Relaxed structures from a DFT study of Co at the Σ3 (111)[1-10] symmetric tilt grain boundary in bcc Nb

They can include metastable forms and reference structures, such as a clean host or a free molecule. Learned potentials proposed many of the starting structures, and made any amorphous part.

A periodic cell (1 Co and 127 Nb atoms, net moment 0.4 μB), relaxed in r2SCAN:
128
Lattice="13.2137 0 0 0 13.2137 0 0 0 13.2137" pbc="T T T"
Co 0 0.001 0.002
Nb 3.302 0.001 0.001
Nb 6.607 0 0
Nb 9.913 0 0.002
Nb 0 3.301 0.002
Nb 9.916 3.298 -0.001
Nb -0.001 6.607 0
Nb 0.001 9.914 0
Nb 3.297 9.917 0
Nb 6.607 9.92 0
Nb 9.917 9.917 0.001
Nb 1.611 1.609 1.612
Nb 4.934 1.649 1.65
Nb 11.603 1.609 1.613
Nb 4.955 4.953 1.649
Nb 8.258 4.952 1.65
Nb 1.611 11.602 1.613
Nb 11.604 11.602 1.613
Nb 8.281 1.649 1.65
Nb 1.651 4.932 1.65
Nb 11.562 4.932 1.651
Nb 1.651 8.278 1.651
Nb 4.955 8.257 1.65
Nb 8.259 8.256 1.651
Nb 11.563 8.278 1.651
Nb 4.935 11.562 1.65
Nb 8.281 11.562 1.651
Nb 0.001 -0.001 3.305
Nb 0 3.296 3.299
Nb 3.302 3.299 3.3
Nb 6.607 3.295 3.295
Nb 9.912 3.299 3.301
Nb 0 6.604 3.295
Nb 3.299 6.604 3.297
Nb 6.607 6.605 3.301
Nb 9.915 6.604 3.298
Nb 0.001 9.914 3.298
Nb 3.301 9.911 3.301
Nb 6.608 9.913 3.297
Nb 9.913 9.911 3.301
Nb 3.298 13.212 3.298
Nb 6.608 13.211 3.295
Nb 9.917 13.211 3.299
Nb 1.651 1.65 4.935
Nb 11.562 1.649 4.936
Nb 1.651 11.562 4.934
Nb 11.563 11.562 4.935
Nb 4.955 1.652 4.954
Nb 8.258 1.652 4.955
Nb 1.651 4.954 4.955
Nb 4.954 4.954 4.952
Nb 8.258 4.954 4.952
Nb 11.56 4.954 4.955
Nb 1.652 8.257 4.955
Nb 4.955 8.257 4.953
Nb 8.258 8.257 4.954
Nb 11.561 8.257 4.955
Nb 4.956 11.56 4.955
Nb 8.259 11.56 4.955
Nb 0 0 6.609
Nb 3.296 0 6.608
Nb 6.607 0 6.607
Nb 9.917 0 6.608
Nb -0.001 3.295 6.608
Nb 3.297 3.299 6.606
Nb 6.606 3.307 6.604
Nb 9.914 3.299 6.607
Nb 3.303 6.607 6.605
Nb 6.605 6.607 6.603
Nb 9.908 6.607 6.605
Nb 13.212 6.607 6.607
Nb 0 9.919 6.608
Nb 3.298 9.915 6.606
Nb 6.606 9.908 6.606
Nb 9.915 9.915 6.607
Nb 1.649 1.653 8.282
Nb 4.954 1.655 8.258
Nb 8.257 1.655 8.258
Nb 11.562 1.653 8.283
Nb 1.651 4.957 8.258
Nb 4.953 4.958 8.255
Nb 8.257 4.957 8.255
Nb 11.559 4.957 8.258
Nb 1.651 8.261 8.258
Nb 4.954 8.26 8.256
Nb 8.257 8.26 8.257
Nb 11.56 8.261 8.258
Nb 1.651 11.565 8.281
Nb 4.955 11.562 8.258
Nb 8.258 11.562 8.259
Nb 11.562 11.565 8.282
Nb -0.001 0.003 9.914
Nb 3.297 0.003 9.917
Nb 6.606 0.004 9.918
Nb 9.916 0.003 9.918
Nb 3.299 3.304 9.912
Nb 6.605 3.301 9.913
Nb 9.911 3.304 9.912
Nb 13.212 3.3 9.918
Nb 3.297 6.61 9.912
Nb 6.605 6.61 9.905
Nb 9.913 6.61 9.913
Nb 13.212 6.61 9.918
Nb -0.001 9.919 9.917
Nb 3.301 9.916 9.912
Nb 6.606 9.919 9.915
Nb 9.911 9.915 9.913
Nb 1.61 1.613 11.604
Nb 11.603 1.613 11.604
Nb 4.933 1.653 11.562
Nb 8.28 1.653 11.563
Nb 1.649 4.936 11.562
Nb 11.562 4.936 11.562
Nb 4.954 4.958 11.558
Nb 8.257 4.958 11.558
Nb 1.651 8.283 11.562
Nb 4.955 8.262 11.559
Nb 8.257 8.262 11.559
Nb 11.561 8.283 11.562
Nb 1.611 11.606 11.604
Nb 4.933 11.566 11.562
Nb 8.281 11.565 11.563
Nb 11.603 11.605 11.605
Nb 3.296 3.298 13.212
Nb 6.606 3.294 13.21
Nb 3.295 6.608 13.211
Nb 6.606 6.607 13.21
Nb 9.918 6.607 13.212

A periodic cell (1 Co and 128 Nb atoms), relaxed in r2SCAN:
129
Lattice="13.2137 0 0 0 13.2137 0 0 0 13.2137" pbc="T T T"
Nb 3.275 0.099 0
Nb 3.36 3.391 0
Nb 3.147 6.679 0.003
Nb 5.998 7.221 0.047
Nb 3.173 10.047 0.008
Nb 6.54 10.067 0.003
Nb 8.282 1.61 1.645
Nb 11.594 1.604 1.631
Nb 1.673 1.704 1.641
Nb 11.586 4.915 1.642
Nb 4.995 5.014 1.637
Nb 8.198 8.205 1.637
Nb 11.514 11.522 1.636
Nb 1.584 11.63 1.647
Nb 4.959 1.694 1.667
Nb 1.657 4.989 1.665
Nb 11.521 8.234 1.659
Nb 1.559 8.312 1.664
Nb 8.229 11.541 1.661
Nb 4.9 11.655 1.663
Nb 4.734 8.479 1.846
Nb 8.423 4.776 1.877
Nb 3.307 0.062 3.304
Nb 0.057 3.304 3.286
Nb 6.624 3.262 3.344
Nb 3.34 3.352 3.299
Nb 3.272 6.628 3.332
Nb 6.608 6.594 3.299
Nb 9.942 6.57 3.338
Nb 13.21 6.601 3.309
Nb 6.59 9.931 3.328
Nb 9.865 9.852 3.292
Nb 13.154 9.897 3.298
Nb 9.899 13.133 3.284
Nb 6.603 13.208 3.312
Nb 13.209 13.21 3.3
Nb 10.006 3.185 3.352
Nb 3.217 9.999 3.354
Nb 11.597 1.595 4.944
Nb 1.688 1.668 4.946
Nb 5 4.978 4.946
Nb 8.231 8.194 4.941
Nb 11.542 11.504 4.941
Nb 8.285 1.574 4.957
Nb 4.988 1.675 4.962
Nb 8.294 4.903 4.985
Nb 11.621 4.907 4.954
Nb 1.704 4.976 4.957
Nb 11.536 8.205 4.956
Nb 1.621 8.271 4.975
Nb 4.947 8.261 4.99
Nb 8.237 11.491 4.954
Nb 1.627 11.587 4.973
Nb 4.944 11.589 4.973
Nb 3.313 0.034 6.609
Nb 9.959 3.23 6.588
Nb 0.071 3.286 6.595
Nb 3.363 3.335 6.607
Nb 6.649 3.273 6.601
Nb 9.933 6.541 6.597
Nb 0.024 6.584 6.602
Nb 3.321 6.621 6.616
Nb 6.616 6.584 6.61
Nb 9.879 9.826 6.601
Nb 3.285 9.932 6.619
Nb 6.593 9.878 6.61
Nb 13.178 9.892 6.606
Nb 9.914 13.123 6.593
Nb 0.007 13.194 6.604
Nb 6.619 13.18 6.602
Nb 8.287 1.566 8.228
Nb 11.602 1.589 8.236
Nb 4.99 1.67 8.246
Nb 8.295 4.901 8.208
Nb 11.631 4.905 8.227
Nb 11.54 8.205 8.243
Nb 4.953 8.258 8.243
Nb 8.238 11.487 8.247
Nb 1.634 11.58 8.248
Nb 1.693 1.667 8.262
Nb 1.709 4.974 8.253
Nb 5.003 4.98 8.279
Nb 8.232 8.193 8.271
Nb 1.626 8.268 8.252
Nb 11.542 11.503 8.257
Nb 4.947 11.583 8.252
Nb 10.028 3.164 9.823
Nb 9.955 6.57 9.845
Nb 3.31 0.057 9.914
Nb 6.621 3.249 9.852
Nb 0.065 3.303 9.91
Nb 3.341 3.35 9.914
Nb 0.003 6.599 9.894
Nb 3.283 6.625 9.902
Nb 6.618 6.588 9.936
Nb 6.591 9.921 9.895
Nb 9.867 9.851 9.908
Nb 13.16 9.894 9.914
Nb 3.23 9.985 9.881
Nb 9.903 13.128 9.904
Nb 0 13.203 9.901
Nb 6.606 13.201 9.893
Nb 8.464 4.733 11.281
Nb 4.748 8.468 11.406
Nb 8.283 1.6 11.548
Nb 4.961 1.687 11.54
Nb 11.597 4.918 11.548
Nb 11.526 8.232 11.537
Nb 8.231 11.537 11.543
Nb 11.602 1.598 11.561
Nb 1.675 1.702 11.565
Nb 1.662 4.987 11.551
Nb 4.999 5.011 11.581
Nb 8.201 8.206 11.573
Nb 1.566 8.311 11.56
Nb 11.516 11.519 11.562
Nb 1.589 11.625 11.57
Nb 4.902 11.651 11.558
Co 7.502 5.688 13.131
Nb 6.591 0.02 13.211
Nb 13.193 0.014 13.207
Nb 6.645 3.218 13.206
Nb 9.978 3.217 13.202
Nb 0.046 3.31 13.208
Nb 9.981 6.55 13.203
Nb 13.187 6.613 13.209
Nb 9.83 9.832 13.205
Nb 13.122 9.926 13.21
Nb 9.903 13.149 13.203

A periodic cell (1 Co and 111 Nb atoms, net moment 0.9 μB), relaxed in r2SCAN with the first 20 atoms held:
112
Lattice="9.3435 0 0 4.6718 8.0917 0 0 0 26.9223" pbc="T T T"
Nb 2.411 0.211 1.217
Nb 7.083 0.211 1.217
Nb 4.747 4.257 1.217
Nb 9.419 4.257 1.217
Nb 2.432 2.918 1.87
Nb 7.104 2.918 1.87
Nb 4.768 6.964 1.87
Nb 9.44 6.964 1.87
Nb 2.246 2.47 25.031
Nb 6.918 2.47 25.031
Nb 4.582 6.516 25.031
Nb 9.254 6.516 25.031
Nb 4.579 3.852 25.69
Nb 9.251 3.852 25.69
Nb 6.915 7.898 25.69
Nb 11.587 7.898 25.69
Nb 4.665 1.356 26.913
Nb 9.336 1.356 26.913
Nb 7.001 5.402 26.913
Nb 11.672 5.402 26.913
Nb 4.763 1.57 2.897
Nb 9.433 1.571 2.897
Nb 7.098 5.613 2.897
Nb 11.77 5.614 2.901
Nb 2.437 0.233 3.907
Nb 7.107 0.234 3.906
Nb 4.773 4.276 3.908
Nb 9.443 4.277 3.909
Nb 2.435 2.922 4.817
Nb 7.107 2.914 4.822
Nb 4.767 6.959 4.808
Nb 9.447 6.959 4.809
Nb 4.775 1.556 5.789
Nb 9.435 1.557 5.788
Nb 7.105 5.594 5.788
Nb 11.776 5.6 5.805
Nb 2.433 0.204 6.721
Nb 7.107 0.206 6.748
Nb 4.774 4.245 6.749
Nb 9.439 4.246 6.751
Nb 2.433 2.878 7.686
Nb 7.104 2.885 7.701
Nb 4.776 6.942 7.671
Nb 9.43 6.944 7.678
Nb 4.771 1.536 8.679
Nb 9.439 1.536 8.676
Nb 7.104 5.58 8.662
Nb 11.779 5.592 8.65
Nb 2.431 0.18 9.53
Nb 7.108 0.191 9.595
Nb 4.78 4.226 9.589
Nb 9.437 4.231 9.587
Nb 2.43 2.853 10.547
Nb 7.099 2.85 10.618
Nb 4.793 6.919 10.558
Nb 9.414 6.918 10.558
Nb 11.768 5.554 11.615
Nb 7.088 5.684 11.632
Nb 4.654 1.439 11.679
Nb 9.541 1.44 11.673
Co 2.435 0.169 12.016
Nb 7.11 0.127 12.228
Nb 4.779 4.191 12.229
Nb 9.413 4.192 12.229
Nb 2.34 2.627 13.377
Nb 4.717 6.732 13.431
Nb 9.297 6.728 13.421
Nb 7.009 2.652 13.458
Nb 6.953 7.945 14.411
Nb 4.573 3.803 14.669
Nb 9.287 3.801 14.674
Nb 11.575 7.874 14.667
Nb 6.913 5.216 15.229
Nb 9.269 1.101 15.318
Nb 11.585 5.165 15.297
Nb 4.557 1.114 15.369
Nb 2.247 2.446 16.332
Nb 6.918 2.469 16.343
Nb 4.605 6.525 16.288
Nb 9.227 6.519 16.301
Nb 4.577 3.809 17.338
Nb 9.241 3.798 17.336
Nb 6.913 7.85 17.285
Nb 11.58 7.835 17.338
Nb 9.259 1.099 18.245
Nb 6.912 5.174 18.222
Nb 11.582 5.151 18.247
Nb 4.564 1.103 18.259
Nb 2.241 2.459 19.234
Nb 6.912 2.463 19.213
Nb 4.59 6.514 19.207
Nb 9.239 6.508 19.215
Nb 4.58 3.817 20.164
Nb 9.244 3.811 20.164
Nb 6.91 7.849 20.166
Nb 11.585 7.85 20.157
Nb 4.576 1.116 21.104
Nb 9.25 1.114 21.105
Nb 6.913 5.168 21.11
Nb 11.584 5.166 21.102
Nb 2.239 2.462 22.09
Nb 6.911 2.462 22.081
Nb 4.575 6.508 22.09
Nb 9.246 6.508 22.091
Nb 4.572 3.81 22.998
Nb 9.241 3.808 22.998
Nb 6.907 7.853 23.004
Nb 11.579 7.854 22.995
Nb 4.58 1.131 24.006
Nb 9.248 1.13 24.006
Nb 6.913 5.176 24.008
Nb 11.585 5.176 24.005

A periodic cell (1 Co and 111 Nb atoms, net moment 0.9 μB), relaxed in r2SCAN with the first 20 atoms held:
112
Lattice="9.3435 0 0 4.6718 8.0917 0 0 0 26.9223" pbc="T T T"
Nb 2.411 0.211 1.217
Nb 7.083 0.211 1.217
Nb 4.747 4.257 1.217
Nb 9.419 4.257 1.217
Nb 2.432 2.918 1.87
Nb 7.104 2.918 1.87
Nb 4.768 6.964 1.87
Nb 9.44 6.964 1.87
Nb 2.246 2.47 25.031
Nb 6.918 2.47 25.031
Nb 4.582 6.516 25.031
Nb 9.254 6.516 25.031
Nb 4.579 3.852 25.69
Nb 9.251 3.852 25.69
Nb 6.915 7.898 25.69
Nb 11.587 7.898 25.69
Nb 4.665 1.356 26.913
Nb 9.336 1.356 26.913
Nb 7.001 5.402 26.913
Nb 11.672 5.402 26.913
Nb 4.761 1.57 2.895
Nb 9.433 1.571 2.897
Nb 7.098 5.617 2.895
Nb 11.769 5.619 2.896
Nb 2.434 0.234 3.907
Nb 7.106 0.236 3.908
Nb 4.771 4.282 3.901
Nb 9.442 4.282 3.906
Nb 2.432 2.92 4.813
Nb 7.104 2.92 4.812
Nb 4.768 6.966 4.812
Nb 9.439 6.965 4.821
Nb 4.765 1.562 5.798
Nb 9.435 1.557 5.8
Nb 7.097 5.602 5.795
Nb 11.775 5.606 5.797
Nb 2.422 0.202 6.741
Nb 7.106 0.208 6.746
Nb 4.767 4.26 6.74
Nb 9.435 4.257 6.741
Nb 2.431 2.9 7.672
Nb 7.092 2.903 7.685
Nb 4.762 6.928 7.695
Nb 9.432 6.944 7.686
Nb 4.761 1.56 8.645
Nb 9.435 1.548 8.657
Nb 7.083 5.582 8.678
Nb 11.782 5.586 8.662
Nb 2.42 0.19 9.566
Nb 7.105 0.199 9.567
Nb 4.762 4.235 9.619
Nb 9.435 4.246 9.569
Nb 2.438 2.883 10.575
Nb 7.074 2.891 10.595
Nb 4.756 6.893 10.614
Nb 9.425 6.917 10.558
Nb 4.749 1.548 11.531
Nb 9.425 1.53 11.607
Nb 11.79 5.565 11.601
Nb 7.05 5.551 11.659
Nb 2.43 0.181 12.238
Nb 7.073 0.176 12.238
Nb 9.452 4.192 12.232
Nb 4.72 4.14 12.489
Nb 9.349 6.714 13.45
Nb 2.37 2.681 13.52
Nb 6.97 2.692 13.487
Nb 4.673 6.665 13.469
Nb 9.262 3.841 14.679
Nb 6.943 7.861 14.677
Nb 11.625 7.871 14.678
Co 4.591 3.806 14.884
Nb 4.597 1.255 15.226
Nb 11.718 5.112 15.227
Nb 9.266 1.124 15.288
Nb 6.809 5.116 15.262
Nb 6.907 2.479 16.344
Nb 4.595 6.481 16.344
Nb 9.271 6.517 16.283
Nb 2.267 2.471 16.354
Nb 9.253 3.802 17.316
Nb 6.927 7.84 17.314
Nb 11.586 7.84 17.309
Nb 4.585 3.808 17.371
Nb 4.585 1.106 18.223
Nb 6.921 5.155 18.239
Nb 11.591 5.154 18.227
Nb 9.252 1.102 18.254
Nb 2.261 2.464 19.217
Nb 6.907 2.462 19.223
Nb 4.582 6.497 19.23
Nb 9.259 6.508 19.2
Nb 4.581 3.807 20.183
Nb 9.253 3.809 20.152
Nb 6.922 7.85 20.155
Nb 11.587 7.849 20.157
Nb 4.583 1.109 21.113
Nb 9.253 1.115 21.098
Nb 6.923 5.163 21.115
Nb 11.584 5.164 21.114
Nb 2.238 2.457 22.087
Nb 6.919 2.458 22.092
Nb 4.579 6.511 22.092
Nb 9.251 6.506 22.081
Nb 4.573 3.806 22.997
Nb 9.247 3.808 22.995
Nb 6.913 7.854 22.997
Nb 11.58 7.853 22.998
Nb 4.579 1.129 24.006
Nb 9.251 1.129 24.002
Nb 6.917 5.176 24.004
Nb 11.585 5.176 24.005

A periodic cell (1 Co and 112 Nb atoms), relaxed in r2SCAN with the first 20 atoms held:
113
Lattice="9.3435 0 0 4.6718 8.0917 0 0 0 26.9223" pbc="T T T"
Nb 2.411 0.211 1.217
Nb 7.083 0.211 1.217
Nb 4.747 4.257 1.217
Nb 9.419 4.257 1.217
Nb 2.432 2.918 1.87
Nb 7.104 2.918 1.87
Nb 4.768 6.964 1.87
Nb 9.44 6.964 1.87
Nb 2.246 2.47 25.031
Nb 6.918 2.47 25.031
Nb 4.582 6.516 25.031
Nb 9.254 6.516 25.031
Nb 4.579 3.852 25.69
Nb 9.251 3.852 25.69
Nb 6.915 7.898 25.69
Nb 11.587 7.898 25.69
Nb 4.665 1.356 26.913
Nb 9.336 1.356 26.913
Nb 7.001 5.402 26.913
Nb 11.672 5.402 26.913
Nb 4.761 1.565 2.88
Nb 9.433 1.564 2.873
Nb 7.096 5.613 2.871
Nb 11.771 5.614 2.87
Nb 2.431 0.224 3.889
Nb 7.106 0.224 3.886
Nb 4.769 4.274 3.883
Nb 9.441 4.273 3.877
Nb 2.426 2.91 4.785
Nb 7.107 2.91 4.782
Nb 9.439 6.947 4.79
Nb 4.765 6.952 4.777
Nb 4.764 1.546 5.747
Nb 9.431 1.539 5.744
Nb 7.092 5.585 5.745
Nb 11.776 5.589 5.745
Nb 2.405 0.176 6.687
Nb 7.116 0.177 6.69
Nb 9.434 4.234 6.685
Nb 4.762 4.254 6.692
Nb 2.406 2.887 7.61
Nb 7.108 2.884 7.611
Nb 9.43 6.899 7.615
Nb 4.752 6.906 7.658
Nb 4.757 1.524 8.506
Nb 9.42 1.525 8.6
Nb 7.087 5.55 8.611
Nb 11.767 5.559 8.616
Nb 2.385 0.145 9.474
Nb 7.116 0.149 9.504
Nb 4.756 4.228 9.534
Nb 9.427 4.209 9.527
Nb 2.367 2.87 10.489
Nb 7.126 2.869 10.515
Nb 9.421 6.83 10.462
Nb 4.74 6.87 10.569
Nb 4.742 1.49 11.149
Nb 9.409 1.487 11.581
Nb 7.056 5.534 11.601
Nb 11.778 5.543 11.6
Nb 2.412 0.127 12.133
Nb 7.05 0.138 12.187
Nb 9.427 4.169 12.217
Nb 4.742 4.085 12.251
Nb 9.354 6.782 13.398
Co 4.685 1.306 13.453
Nb 2.406 2.622 13.459
Nb 6.951 2.618 13.501
Nb 4.684 6.701 13.454
Nb 9.286 3.838 14.685
Nb 7.011 7.945 14.66
Nb 11.577 7.929 14.706
Nb 4.607 3.856 14.781
Nb 9.274 1.124 15.304
Nb 6.927 5.222 15.301
Nb 11.606 5.21 15.32
Nb 4.596 1.155 15.758
Nb 4.606 6.561 16.334
Nb 2.215 2.52 16.421
Nb 6.983 2.523 16.438
Nb 9.269 6.489 16.384
Nb 9.262 3.827 17.376
Nb 4.589 3.87 17.433
Nb 6.91 7.862 17.373
Nb 11.62 7.858 17.395
Nb 9.266 1.13 18.288
Nb 6.936 5.188 18.293
Nb 11.587 5.183 18.303
Nb 4.587 1.127 18.401
Nb 4.594 6.537 19.245
Nb 2.233 2.488 19.293
Nb 6.943 2.489 19.287
Nb 9.26 6.506 19.294
Nb 4.587 3.848 20.216
Nb 9.256 3.821 20.22
Nb 6.905 7.859 20.214
Nb 11.612 7.859 20.215
Nb 4.583 1.125 21.157
Nb 9.257 1.123 21.16
Nb 6.92 5.181 21.159
Nb 11.593 5.179 21.159
Nb 2.24 2.473 22.116
Nb 6.921 2.473 22.113
Nb 4.582 6.518 22.126
Nb 9.252 6.511 22.122
Nb 4.575 3.818 23.015
Nb 9.247 3.815 23.028
Nb 6.91 7.859 23.021
Nb 11.584 7.86 23.019
Nb 4.58 1.134 24.022
Nb 9.251 1.131 24.034
Nb 6.913 5.179 24.032
Nb 11.589 5.179 24.03

A periodic cell (1 Co and 111 Nb atoms, net moment 0.6 μB), relaxed in r2SCAN with the first 20 atoms held:
112
Lattice="9.3435 0 0 4.6718 8.0917 0 0 0 26.9223" pbc="T T T"
Nb 2.411 0.211 1.217
Nb 7.083 0.211 1.217
Nb 4.747 4.257 1.217
Nb 9.419 4.257 1.217
Nb 2.432 2.918 1.87
Nb 7.104 2.918 1.87
Nb 4.768 6.964 1.87
Nb 9.44 6.964 1.87
Nb 2.246 2.47 25.031
Nb 6.918 2.47 25.031
Nb 4.582 6.516 25.031
Nb 9.254 6.516 25.031
Nb 4.579 3.852 25.69
Nb 9.251 3.852 25.69
Nb 6.915 7.898 25.69
Nb 11.587 7.898 25.69
Nb 4.665 1.356 26.913
Nb 9.336 1.356 26.913
Nb 7.001 5.402 26.913
Nb 11.672 5.402 26.913
Nb 9.418 1.546 2.893
Nb 4.766 1.561 2.902
Nb 7.082 5.593 2.89
Nb 11.769 5.603 2.909
Nb 2.41 0.199 3.899
Nb 7.11 0.208 3.922
Nb 9.413 4.24 3.904
Nb 4.773 4.254 3.922
Nb 2.421 2.866 4.794
Nb 7.081 2.866 4.842
Nb 4.755 6.919 4.829
Nb 9.419 6.935 4.79
Nb 4.763 1.512 5.804
Nb 9.41 1.483 5.834
Nb 7.062 5.551 5.823
Nb 11.774 5.563 5.779
Nb 2.396 0.137 6.697
Nb 9.399 4.191 6.661
Nb 7.112 0.158 6.794
Nb 4.775 4.199 6.788
Nb 2.401 2.811 7.607
Nb 9.397 6.877 7.608
Nb 4.767 6.88 7.746
Nb 7.067 2.814 7.761
Nb 4.692 1.435 8.642
Nb 11.755 5.516 8.644
Nb 9.463 1.338 8.909
Nb 6.998 5.608 8.878
Co 2.517 0.174 9.205
Nb 9.401 4.153 9.256
Nb 6.976 0.044 9.615
Nb 4.652 4.075 9.604
Nb 2.239 2.654 10.468
Nb 9.216 6.749 10.473
Nb 6.932 2.672 10.564
Nb 4.594 6.716 10.595
Nb 4.443 1.25 11.61
Nb 11.495 5.322 11.625
Nb 6.76 7.955 11.559
Nb 9.149 3.906 11.751
Nb 4.426 3.924 12.234
Nb 11.428 7.966 12.249
Nb 9.18 1.21 12.394
Nb 6.834 5.282 12.366
Nb 2.198 2.564 13.391
Nb 9.182 6.643 13.386
Nb 6.894 2.575 13.474
Nb 4.578 6.628 13.473
Nb 9.247 3.919 14.4
Nb 6.919 7.97 14.352
Nb 4.689 3.953 14.727
Nb 11.703 7.994 14.739
Nb 4.585 1.189 15.214
Nb 11.6 5.235 15.218
Nb 9.358 1.25 15.376
Nb 7.009 5.314 15.369
Nb 2.284 2.556 16.276
Nb 9.289 6.607 16.268
Nb 6.97 2.561 16.375
Nb 4.638 6.608 16.377
Nb 9.311 3.914 17.266
Nb 6.982 7.959 17.26
Nb 4.612 3.881 17.354
Nb 11.621 7.926 17.358
Nb 4.596 1.173 18.228
Nb 9.309 1.195 18.235
Nb 6.969 5.245 18.234
Nb 11.605 5.218 18.231
Nb 2.261 2.517 19.207
Nb 6.954 2.526 19.221
Nb 4.621 6.572 19.223
Nb 9.268 6.566 19.205
Nb 4.599 3.855 20.164
Nb 9.287 3.87 20.161
Nb 6.954 7.916 20.166
Nb 11.608 7.902 20.163
Nb 4.596 1.155 21.11
Nb 9.281 1.164 21.1
Nb 6.946 5.211 21.1
Nb 11.602 5.2 21.108
Nb 2.258 2.495 22.097
Nb 6.929 2.495 22.076
Nb 4.593 6.54 22.077
Nb 9.267 6.541 22.098
Nb 4.585 3.833 22.995
Nb 9.254 3.83 23.001
Nb 6.919 7.875 23.001
Nb 11.593 7.878 22.995
Nb 4.585 1.142 24.004
Nb 9.254 1.142 24.006
Nb 6.918 5.188 24.006
Nb 11.593 5.188 24.002

A periodic cell (112 Nb atoms), relaxed in r2SCAN with the first 20 atoms held:
112
Lattice="9.3435 0 0 4.6718 8.0917 0 0 0 26.9223" pbc="T T T"
Nb 2.411 0.211 1.217
Nb 7.083 0.211 1.217
Nb 4.747 4.257 1.217
Nb 9.419 4.257 1.217
Nb 2.432 2.918 1.87
Nb 7.104 2.918 1.87
Nb 4.768 6.964 1.87
Nb 9.44 6.964 1.87
Nb 2.246 2.47 25.031
Nb 6.918 2.47 25.031
Nb 4.582 6.516 25.031
Nb 9.254 6.516 25.031
Nb 4.579 3.852 25.69
Nb 9.251 3.852 25.69
Nb 6.915 7.898 25.69
Nb 11.587 7.898 25.69
Nb 4.665 1.356 26.913
Nb 9.336 1.356 26.913
Nb 7.001 5.402 26.913
Nb 11.672 5.402 26.913
Nb 9.418 1.548 2.894
Nb 4.761 1.559 2.899
Nb 7.082 5.594 2.893
Nb 11.768 5.604 2.899
Nb 2.409 0.201 3.897
Nb 7.105 0.208 3.905
Nb 9.417 4.246 3.897
Nb 4.769 4.254 3.905
Nb 2.416 2.884 4.788
Nb 7.076 2.867 4.823
Nb 4.74 6.913 4.824
Nb 9.424 6.929 4.788
Nb 4.758 1.514 5.789
Nb 9.395 1.496 5.81
Nb 7.06 5.541 5.81
Nb 11.765 5.56 5.79
Nb 2.385 0.142 6.666
Nb 9.392 4.188 6.668
Nb 7.096 0.152 6.752
Nb 4.76 4.198 6.752
Nb 2.397 2.828 7.624
Nb 9.405 6.873 7.624
Nb 7.052 2.814 7.741
Nb 4.718 6.861 7.742
Nb 4.754 1.48 8.634
Nb 11.762 5.526 8.636
Nb 9.346 1.437 8.833
Nb 7.01 5.482 8.831
Nb 2.428 0.13 9.298
Nb 9.433 4.176 9.3
Nb 6.996 0.051 9.614
Nb 4.661 4.097 9.614
Nb 2.277 2.71 10.53
Nb 9.285 6.755 10.53
Nb 6.952 2.68 10.612
Nb 4.616 6.726 10.611
Nb 4.546 1.31 11.609
Nb 11.556 5.357 11.611
Nb 9.185 3.926 11.795
Nb 6.847 7.973 11.792
Nb 4.483 3.949 12.261
Nb 11.489 7.997 12.261
Nb 9.224 1.235 12.437
Nb 6.888 5.281 12.436
Nb 2.235 2.598 13.442
Nb 9.242 6.645 13.441
Nb 6.941 2.589 13.518
Nb 4.605 6.634 13.517
Nb 6.942 7.97 14.448
Nb 9.277 3.924 14.45
Nb 4.719 3.956 14.752
Nb 11.728 8.001 14.751
Nb 4.62 1.197 15.251
Nb 11.626 5.242 15.255
Nb 9.37 1.259 15.416
Nb 7.034 5.306 15.416
Nb 2.308 2.563 16.316
Nb 9.316 6.609 16.315
Nb 6.991 2.564 16.414
Nb 4.656 6.609 16.415
Nb 9.335 3.915 17.305
Nb 7 7.962 17.304
Nb 4.629 3.882 17.381
Nb 11.637 7.928 17.381
Nb 4.617 1.177 18.255
Nb 9.322 1.198 18.265
Nb 6.987 5.244 18.265
Nb 11.625 5.223 18.256
Nb 2.278 2.521 19.23
Nb 6.968 2.527 19.247
Nb 4.633 6.573 19.248
Nb 9.286 6.567 19.23
Nb 4.611 3.857 20.184
Nb 9.3 3.871 20.183
Nb 6.965 7.917 20.184
Nb 11.618 7.903 20.184
Nb 4.606 1.156 21.126
Nb 9.291 1.165 21.117
Nb 6.955 5.211 21.117
Nb 11.613 5.202 21.126
Nb 2.266 2.496 22.109
Nb 6.937 2.495 22.089
Nb 4.601 6.541 22.089
Nb 9.274 6.542 22.109
Nb 4.59 3.833 23.004
Nb 9.26 3.83 23.009
Nb 6.924 7.876 23.009
Nb 11.598 7.878 23.004
Nb 4.588 1.142 24.012
Nb 9.257 1.142 24.013
Nb 6.921 5.188 24.013
Nb 11.595 5.188 24.011
